Relaxed surfaces of CuIn5Te8 (P-4)

Miller indices refer to the conventional cell with roughly a = 6.2 Å, c = 12.4 Å. A slab's termination, or an adsorbate's site, needn't be the most stable one. Unless it was free, the lattice is the bulk crystal's, which may come from another functional.

A (102) slab (3 Cu, 15 In and 24 Te atoms), relaxed in r2SCAN+rVV10 with the first 14 atoms held:
42
Lattice="6.2026 0 0 0 17.4891 0 0 0 25.6511" pbc="T T F"
Te 4.574 2.282 11.542
Cu 0 4.29 11.746
Te 4.922 6.545 11.705
Te 4.811 10.588 11.717
In 0 13.035 11.746
In 0 0.082 11.911
Te 4.488 15.253 12.004
Te 1.391 8.621 13.671
In 3.101 6.299 13.768
In 3.101 2.091 13.932
In 3.101 10.835 13.932
Te 1.281 4.235 14.001
Te 1.715 13.279 13.965
Te 1.628 17.188 14.109
Te 4.626 2.235 6.837
Te 4.592 6.673 7.207
Te 4.647 15.125 7.228
Te 4.911 10.961 7.279
In 5.724 0.018 7.912
In 5.836 4.366 8.048
Cu 5.756 8.737 8.044
Te 1.295 13.009 9.249
In 3.134 10.772 9.265
In 3.095 15.143 9.506
Te 1.722 0.197 9.633
In 3.055 6.551 9.571
Te 1.712 4.073 9.783
Te 1.343 8.703 9.816
Te 4.73 15.423 15.863
Te 4.927 2.18 16.11
Te 4.813 6.165 16.096
In 0.024 8.671 16.143
In 6.15 13.014 16.213
Cu 0.099 17.462 16.188
Te 4.399 10.808 16.459
In 2.745 2.11 17.735
In 2.693 15.229 17.662
In 2.641 6.388 17.804
Te 1.503 8.75 18.481
Te 1.549 12.904 18.47
Te 1.269 17.418 18.539
Te 1.546 4.211 18.984

A (100) slab (4 Cu, 20 In and 32 Te atoms), relaxed in r2SCAN+rVV10 with the first 22 atoms held:
56
Lattice="6.2026 0 0 0 24.656 0 0 0 26.7453" pbc="T T F"
Te 4.922 1.56 11.744
Te 1.391 4.418 11.658
Te 4.922 13.888 11.744
Te 1.391 16.746 11.658
Te 4.488 7.91 11.981
Te 4.488 20.238 11.981
Te 1.628 10.768 12.092
Te 1.628 23.096 12.092
Cu 0 0 13.373
In 3.101 2.85 13.373
In 0 6.164 13.373
Cu 0 12.328 13.373
In 3.101 15.178 13.373
In 0 18.492 13.373
Te 4.574 10.768 14.653
Te 4.574 23.096 14.653
Te 1.715 7.91 14.764
Te 1.715 20.238 14.764
Te 1.281 1.56 15.001
Te 1.281 13.888 15.001
Te 4.811 4.418 15.088
Te 4.811 16.746 15.088
In 5.587 19.006 7.991
Te 4.787 22.99 8.42
Te 1.462 7.802 8.475
Te 4.466 10.7 8.5
Te 1.9 20.2 8.536
Te 1.681 1.383 8.558
Te 5.104 5.144 8.635
Te 1.625 14.16 8.632
Cu 6.098 12.495 8.66
Te 4.859 16.537 8.933
In 3.781 2.915 9.264
In 3.051 6.319 10.149
In 0.038 9.382 10.233
In 2.988 12.39 10.231
In 3.185 24.385 10.224
In 3.213 18.339 10.301
In 0.108 21.705 10.284
In 2.99 6.011 16.444
In 3.215 0.062 16.514
In 6.095 9.377 16.461
In 3.017 12.057 16.522
In 6.165 21.71 16.512
In 3.152 18.647 16.596
In 2.422 15.243 17.481
Te 1.344 4.209 17.813
Cu 0.104 0.167 18.085
Te 4.577 1.832 18.113
Te 1.099 17.472 18.11
Te 4.302 7.872 18.209
Te 4.522 13.711 18.187
Te 1.736 23.028 18.246
Te 1.416 10.662 18.326
Te 4.741 20.13 18.27
In 0.615 6.678 18.754

A (100) slab (4 Cu, 20 In and 32 Te atoms), relaxed in r2SCAN+rVV10 with the first 22 atoms held:
56
Lattice="6.2026 0 0 0 24.656 0 0 0 26.7453" pbc="T T F"
Te 4.922 1.56 11.744
Te 1.391 4.418 11.658
Te 4.922 13.888 11.744
Te 1.391 16.746 11.658
Te 4.488 7.91 11.981
Te 4.488 20.238 11.981
Te 1.628 10.768 12.092
Te 1.628 23.096 12.092
Cu 0 0 13.373
In 3.101 2.85 13.373
In 0 6.164 13.373
Cu 0 12.328 13.373
In 3.101 15.178 13.373
In 0 18.492 13.373
Te 4.574 10.768 14.653
Te 4.574 23.096 14.653
Te 1.715 7.91 14.764
Te 1.715 20.238 14.764
Te 1.281 1.56 15.001
Te 1.281 13.888 15.001
Te 4.811 4.418 15.088
Te 4.811 16.746 15.088
In 4.26 20.393 7.204
Te 3.9 16.041 8.37
Te 1.757 1.448 8.527
Te 1.538 8.018 8.468
Te 5.063 11.564 8.513
Te 1.717 14.188 8.522
Te 4.929 23.114 8.492
Te 5.052 5.229 8.62
Te 1.505 19.743 8.57
Cu 5.48 14.161 9.195
In 3.842 2.966 9.309
In 2.98 6.378 10.14
In 6.194 9.527 10.188
In 3.28 18.232 10.217
In 3.153 24.411 10.241
In 3.013 12.368 10.274
In 0.212 21.559 10.279
In 3.189 0.04 16.471
In 2.922 5.904 16.529
In 5.991 9.231 16.466
In 3.049 12.084 16.505
In 3.223 18.706 16.605
In 0.008 21.855 16.557
In 2.36 15.294 17.436
Cu 0.722 1.833 17.55
Te 1.15 17.557 18.125
Te 4.486 1.86 18.223
Te 4.697 7.415 18.175
Te 4.446 13.776 18.218
Te 1.14 23.892 18.232
Te 1.274 10.786 18.253
Te 4.665 20.346 18.277
Te 2.303 3.713 18.376
In 1.942 8.065 19.541

A (102) slab (6 Cu, 30 In and 48 Te atoms), relaxed in r2SCAN+rVV10 with the first 38 atoms held:
84
Lattice="12.4053 0 0 0 17.4891 0 0 0 27.4566" pbc="T T F"
In 3.101 2.091 11.366
In 9.304 2.091 11.366
Te 1.281 4.235 11.434
Te 7.483 4.235 11.434
In 3.101 10.835 11.366
In 9.304 10.835 11.366
Te 1.715 13.279 11.399
Te 7.918 13.279 11.399
Te 1.628 17.188 11.542
Te 7.831 17.188 11.542
Te 4.574 15.371 13.348
Te 10.777 15.371 13.348
Te 4.922 2.145 13.511
Te 11.125 2.145 13.511
Te 4.811 6.188 13.522
Te 11.014 6.188 13.522
In 0 8.635 13.552
In 6.203 8.635 13.552
Cu 0 17.38 13.552
Cu 6.203 17.38 13.552
In 0 13.171 13.716
In 6.203 13.171 13.716
Te 4.488 10.853 13.81
Te 10.69 10.853 13.81
Te 1.391 4.221 15.477
Te 7.594 4.221 15.477
In 3.101 1.9 15.573
In 9.304 1.9 15.573
In 3.101 6.435 15.738
In 9.304 6.435 15.738
In 3.101 15.18 15.738
In 9.304 15.18 15.738
Te 1.715 8.879 15.771
Te 7.918 8.879 15.771
Te 1.281 17.325 15.806
Te 7.483 17.325 15.806
Te 1.628 12.789 15.914
Te 7.831 12.789 15.914
Te 2.27 4.824 7.496
Te 4.637 15.243 8.594
Te 10.844 15.354 8.575
Te 4.394 2.159 8.85
Te 4.342 6.162 8.798
Te 10.937 2.458 9.024
Te 11.127 6.554 8.997
Cu 0.312 4.561 9.112
Te 4.613 10.646 9.059
Te 10.866 10.685 9.099
In 12.042 0.059 9.706
Cu 5.65 4.195 9.719
In 5.734 13.032 9.655
In 11.9 13.126 9.674
In 5.796 17.456 9.744
In 9.381 6.28 11.006
Te 7.596 8.593 11.126
Te 1.33 8.653 11.073
In 3.024 6.352 11.249
Te 10.865 11.034 17.618
Te 4.668 10.983 17.784
Te 4.817 1.722 17.899
Te 11.031 1.809 17.889
Te 4.879 15.223 17.946
Te 11.141 15.292 17.901
In 6.201 4.231 17.95
In 0.052 4.31 17.97
In 6.152 8.638 18.019
Cu 0.07 13.039 17.997
Cu 6.276 13.024 17.996
Te 4.405 6.414 18.242
In 0.109 8.775 18.176
Te 10.732 6.524 18.282
In 2.252 10.501 19.152
In 8.844 10.881 19.439
In 2.676 15 19.539
In 8.974 15.233 19.543
In 2.614 1.866 19.597
In 8.875 2.018 19.612
Te 7.759 4.414 20.222
Te 1.522 4.244 20.315
Te 7.776 8.524 20.261
Te 7.459 13.075 20.348
Te 1.2 12.847 20.361
Te 1.497 17.165 20.731
Te 7.774 17.337 20.794

A (102) slab (6 Cu, 30 In and 48 Te atoms), relaxed in r2SCAN+rVV10 with the first 38 atoms held:
84
Lattice="12.4053 0 0 0 17.4891 0 0 0 27.4566" pbc="T T F"
In 3.101 2.091 11.366
In 9.304 2.091 11.366
Te 1.281 4.235 11.434
Te 7.483 4.235 11.434
In 3.101 10.835 11.366
In 9.304 10.835 11.366
Te 1.715 13.279 11.399
Te 7.918 13.279 11.399
Te 1.628 17.188 11.542
Te 7.831 17.188 11.542
Te 4.574 15.371 13.348
Te 10.777 15.371 13.348
Te 4.922 2.145 13.511
Te 11.125 2.145 13.511
Te 4.811 6.188 13.522
Te 11.014 6.188 13.522
In 0 8.635 13.552
In 6.203 8.635 13.552
Cu 0 17.38 13.552
Cu 6.203 17.38 13.552
In 0 13.171 13.716
In 6.203 13.171 13.716
Te 4.488 10.853 13.81
Te 10.69 10.853 13.81
Te 1.391 4.221 15.477
Te 7.594 4.221 15.477
In 3.101 1.9 15.573
In 9.304 1.9 15.573
In 3.101 6.435 15.738
In 9.304 6.435 15.738
In 3.101 15.18 15.738
In 9.304 15.18 15.738
Te 1.715 8.879 15.771
Te 7.918 8.879 15.771
Te 1.281 17.325 15.806
Te 7.483 17.325 15.806
Te 1.628 12.789 15.914
Te 7.831 12.789 15.914
Te 2.228 4.855 7.49
Te 4.639 15.219 8.577
Te 10.84 15.357 8.579
Te 4.329 6.139 8.798
Te 4.429 2.127 8.865
Te 10.928 2.452 9.012
Te 11.12 6.541 9.002
Cu 0.3 4.538 9.113
Te 4.608 10.638 9.054
Te 10.859 10.694 9.092
In 12.047 0.058 9.706
Cu 5.653 4.181 9.717
In 5.742 13.014 9.655
In 11.903 13.13 9.675
In 5.801 17.409 9.743
In 9.382 6.285 11.03
Te 7.595 8.592 11.121
Te 1.33 8.653 11.067
In 3.022 6.357 11.26
Te 10.893 11.008 17.628
Te 4.673 10.993 17.757
Te 4.814 1.73 17.896
Te 11.025 1.792 17.888
Te 4.88 15.228 17.942
Te 11.138 15.287 17.899
In 6.203 4.236 17.953
In 0.029 4.302 17.961
In 6.153 8.656 18.023
Cu 0.068 13.039 17.993
Cu 6.275 13.024 17.994
Te 4.412 6.421 18.236
In 0.146 8.741 18.236
Te 10.705 6.5 18.258
In 2.327 10.453 19.259
In 8.864 10.871 19.433
In 2.677 15.004 19.54
In 8.973 15.219 19.543
In 2.608 1.881 19.591
In 8.864 2.011 19.61
Te 7.735 4.394 20.242
Te 1.515 4.263 20.297
Te 7.779 8.52 20.259
Te 1.201 12.854 20.347
Te 7.464 13.058 20.34
Te 1.495 17.178 20.72
Te 7.77 17.326 20.788

A (101) slab (2 Cu, 10 In and 16 Te atoms), relaxed in r2SCAN+rVV10 with the first 12 atoms held:
28
Lattice="6.2026 0 0 0 13.8004 0 0 0 24.3294" pbc="T T F"
Te 1.281 11.675 10.079
Te 4.488 4.904 10.236
In 0 2.719 10.694
In 3.101 9.619 10.694
Te 4.811 0.388 11.441
Te 1.628 7.407 11.619
Te 1.715 3.653 12.721
Te 4.922 10.351 12.711
In 3.101 1.325 13.464
Cu 0 8.225 13.464
Te 4.574 6.255 13.907
Te 1.391 12.942 13.918
Te 1.371 6.307 6.982
Te 4.928 13.233 7.135
Te 1.259 1.868 8.298
In 2.62 4.305 8.27
Te 4.485 9.005 8.341
Cu 5.66 11.213 8.4
In 3.105 13.524 9.079
In 0.057 7.099 9.311
In 3.164 10.752 14.816
In 6.12 4.155 14.932
In 2.605 6.695 15.746
Te 1.158 9.003 15.697
Te 4.401 2.076 15.897
In 5.778 13.445 15.9
Te 1.507 4.628 17.14
Te 4.401 11.55 17.207

A (111) slab (3 Cu, 15 In and 24 Te atoms), relaxed in r2SCAN+rVV10 with the first 16 atoms held:
42
Lattice="8.7718 0 0 4.3859 13.0849 0 0 0 26.5823" pbc="T T F"
In 10.965 6.725 11.148
Te 2.196 1.299 11.302
Te 6.575 1.145 11.734
In 4.386 2.867 12.103
In 8.772 2.867 12.103
Te 4.14 10.925 12.498
Te 9.018 10.834 12.754
In 6.579 12.095 13.058
Te 6.715 7.287 13.415
Te 10.829 7.122 13.878
In 4.386 8.675 14.169
Cu 8.772 8.675 14.169
Te 4.157 3.778 14.751
Te 9.001 3.776 14.758
In 6.579 5.254 15.28
Te 10.968 12.914 15.434
Te 2.013 4.564 6.55
Te 6.318 3.085 7.111
Te 0.347 0.493 8.249
In 8.987 3.292 8.23
In 4.14 4.371 8.174
Te 8.544 12.364 8.401
In 6.437 0.676 8.788
Te 11.171 8.769 9.334
Te 6.577 8.426 9.508
In 8.701 10.067 10.001
Te 8.635 5.112 10.479
Cu 4.575 9.499 10.473
Te 4.668 5.315 10.737
Te 6.579 12.812 15.87
In 4.398 1.423 16.282
In 8.757 1.42 16.32
In 10.875 10.389 16.607
Te 8.324 9.467 16.694
Te 4.615 9.371 16.946
Cu 4.525 7.004 17.72
In 8.799 6.957 17.7
Te 6.49 5.486 18.098
In 2.202 3.356 18.768
Te 2.413 6.138 18.809
Te 4.634 2.177 18.937
Te 8.601 2.09 18.996

A (210) slab (8 Cu, 40 In and 64 Te atoms), relaxed in r2SCAN+rVV10 with the first 38 atoms held:
112
Lattice="13.8695 0 0 0 24.656 0 0 0 25.4356" pbc="T T F"
Te 9.067 1.56 10.913
Te 9.067 13.888 10.913
Cu 11.096 0 11.331
In 4.161 2.85 11.331
In 11.096 6.164 11.331
Cu 11.096 12.328 11.331
In 4.161 15.178 11.331
In 11.096 18.492 11.331
Te 13.125 1.56 11.748
Te 13.125 13.888 11.748
Te 6.46 4.418 12.093
Te 5.965 10.768 12.076
Te 6.46 16.746 12.093
Te 5.965 23.096 12.076
Te 13.107 7.91 12.243
Te 13.107 20.238 12.243
In 1.387 0 12.718
In 1.387 6.164 12.718
In 8.322 9.478 12.718
In 1.387 12.328 12.718
In 1.387 18.492 12.718
In 8.322 21.806 12.718
Te 3.537 7.91 13.193
Te 3.537 20.238 13.193
Te 10.184 4.418 13.342
Te 10.184 16.746 13.342
Te 10.678 10.768 13.36
Te 10.678 23.096 13.36
Te 3.519 1.56 13.687
Te 3.519 13.888 13.687
Cu 5.548 0 14.105
In 12.483 2.85 14.105
In 5.548 6.164 14.105
Cu 5.548 12.328 14.105
In 12.483 15.178 14.105
In 5.548 18.492 14.105
Te 7.577 1.56 14.522
Te 7.577 13.888 14.522
Te 1.338 1.958 7.207
In 10.248 19.351 7.414
In 4.496 23.199 7.467
Te 7.523 4.683 7.607
Te 0.675 7.894 7.577
Te 7.71 17.12 7.568
Te 0.478 19.996 7.706
Te 7.418 22.938 7.774
Te 6.454 9.974 7.99
Te 0.127 13.1 8.204
Cu 2.691 0.327 8.661
In 13.822 0.442 8.823
Te 4.905 20.203 8.816
Te 4.91 1.644 8.949
In 2.77 6.882 8.888
In 9.531 3.501 9.041
Te 4.516 13.83 8.962
In 9.573 15.758 9.032
Te 11.954 17.115 9.043
Te 12.029 11.312 9.118
In 2.575 18.864 9.051
Te 11.711 23.372 9.146
Te 11.988 4.675 9.178
Cu 2.306 12.579 9.268
Te 5.146 8.224 9.698
In 13.83 21.658 9.85
In 7.057 6.12 9.88
In 0.041 9.398 9.86
In 6.762 12.256 9.851
In 6.821 18.479 9.87
In 6.982 24.603 9.897
Te 2.026 4.619 10.425
Te 9.149 7.967 10.437
Te 9.043 20.227 10.427
Te 2.269 23.191 10.453
Te 1.776 16.662 10.598
Te 2.391 10.575 10.802
Te 0.383 22.902 14.634
Te 0.998 4.334 14.838
Te 7.6 7.899 15.008
Te 0.505 10.863 14.982
Te 0.748 16.947 15.01
Te 7.494 20.295 14.999
In 9.661 12.275 15.539
In 9.823 6.151 15.565
In 2.814 9.33 15.586
In 9.587 18.448 15.556
In 2.733 21.726 15.576
In 9.882 24.584 15.584
Te 11.498 20.552 15.738
Cu 0.468 0.251 16.168
Te 4.933 11.044 16.29
Te 4.656 17.003 16.258
Te 4.614 23.64 16.318
In 7.07 3.43 16.403
Te 4.689 4.787 16.393
In 0.199 6.536 16.385
In 7.113 15.829 16.394
Te 12.127 1.502 16.473
Te 11.734 13.972 16.487
In 0.004 19.21 16.547
Te 11.739 7.875 16.62
In 2.821 12.77 16.613
Cu 0.083 12.655 16.775
Te 2.646 0.772 17.232
Te 10.19 22.302 17.446
Te 2.295 7.668 17.73
Te 9.225 10.61 17.662
Te 9.12 17.011 17.829
Te 8.934 4.792 17.867
Te 2.099 20.222 17.858
In 6.396 7.023 18.021
In 12.147 10.871 17.969
Te 1.436 14.286 18.228

A (100) slab (8 Cu, 40 In and 64 Te atoms), relaxed in r2SCAN+rVV10 with the first 44 atoms held:
112
Lattice="12.4053 0 0 6.2026 24.656 0 0 0 26.7453" pbc="T T F"
Te 4.811 7.91 11.658
Te 11.014 7.91 11.658
Te 7.483 10.768 11.744
Te 13.686 10.768 11.744
Te 11.014 20.238 11.658
Te 17.217 20.238 11.658
Te 7.483 23.096 11.744
Te 13.686 23.096 11.744
Te 1.715 4.418 11.981
Te 7.918 4.418 11.981
Te 7.918 16.746 11.981
Te 14.12 16.746 11.981
Te 4.574 1.56 12.092
Te 10.777 1.56 12.092
Te 4.574 13.888 12.092
Te 10.777 13.888 12.092
Cu 0 0 13.373
Cu 6.203 0 13.373
In 6.203 6.164 13.373
In 12.405 6.164 13.373
In 3.101 9.478 13.373
In 9.304 9.478 13.373
Cu 6.203 12.328 13.373
Cu 12.405 12.328 13.373
In 6.203 18.492 13.373
In 12.405 18.492 13.373
In 9.304 21.806 13.373
In 15.507 21.806 13.373
Te 1.628 1.56 14.653
Te 7.831 1.56 14.653
Te 7.831 13.888 14.653
Te 14.033 13.888 14.653
Te 4.488 4.418 14.764
Te 10.69 4.418 14.764
Te 4.488 16.746 14.764
Te 10.69 16.746 14.764
Te 4.922 10.768 15.001
Te 11.125 10.768 15.001
Te 11.125 23.096 15.001
Te 17.327 23.096 15.001
Te 7.594 7.91 15.088
Te 13.796 7.91 15.088
Te 7.594 20.238 15.088
Te 13.796 20.238 15.088
Te 9.371 23.59 7.878
In 13.011 5.095 7.983
Te 1.675 2.517 8.161
Te 4.25 10.371 8.242
Te 7.401 1.424 8.442
Te 8.318 8.224 8.423
Te 4.678 16.738 8.436
Te 17.032 23.395 8.413
Te 4.807 5.12 8.54
Te 13.722 7.651 8.486
Te 7.756 13.716 8.529
Te 14.272 14.002 8.488
Te 10.99 16.926 8.505
Te 7.283 19.474 8.542
Te 10.389 4.313 8.582
Cu 6.119 11.886 8.63
Cu 12.594 12.283 8.602
Te 13.572 19.591 8.678
In 5.675 7.962 8.815
Te 10.989 10.517 8.759
In 7.265 22.134 9.004
In 15.103 21.664 9.436
In 15.575 18.246 10.121
In 9.336 18.456 10.122
In 6.086 3.11 10.203
In 9.162 6.297 10.214
In 9.457 12.217 10.233
In 12.385 15.241 10.219
In 6.154 15.264 10.222
In 9.148 0.328 10.259
In 12.271 2.919 10.255
In 2.914 6.255 10.272
In 3.187 12.238 10.264
In 9.459 24.651 10.334
In 9.162 12.341 16.419
In 6.263 2.941 16.539
In 12.405 2.895 16.51
In 3.255 12.654 16.487
In 12.528 15.24 16.484
In 6.329 15.443 16.537
In 9.501 18.583 16.477
In 15.63 18.624 16.538
In 15.347 24.511 16.503
In 9.222 24.592 16.487
In 3.005 5.898 16.647
In 9.299 6.127 16.607
In 3.439 9.33 17.266
In 11.331 9.829 17.765
In 6.719 20.305 17.928
Te 13.767 22.839 17.962
Te 11.411 7.154 18.126
Te 4.957 7.278 18.099
Cu 6.272 24.201 18.119
Te 10.82 1.356 18.227
Te 4.345 1.718 18.245
Te 7.66 4.608 18.248
Te 14.412 16.629 18.16
Te 7.591 17.464 18.202
Cu 12.222 24.652 18.154
Te 1.475 4.375 18.302
Te 13.96 11.09 18.333
Te 5.007 13.76 18.295
Te 11.094 19.97 18.275
Te 16.481 20.548 18.334
Te 8.162 22.708 18.493
Te 10.715 14.825 18.575
In 11.788 17.403 18.766
Te 9.188 11.242 18.862
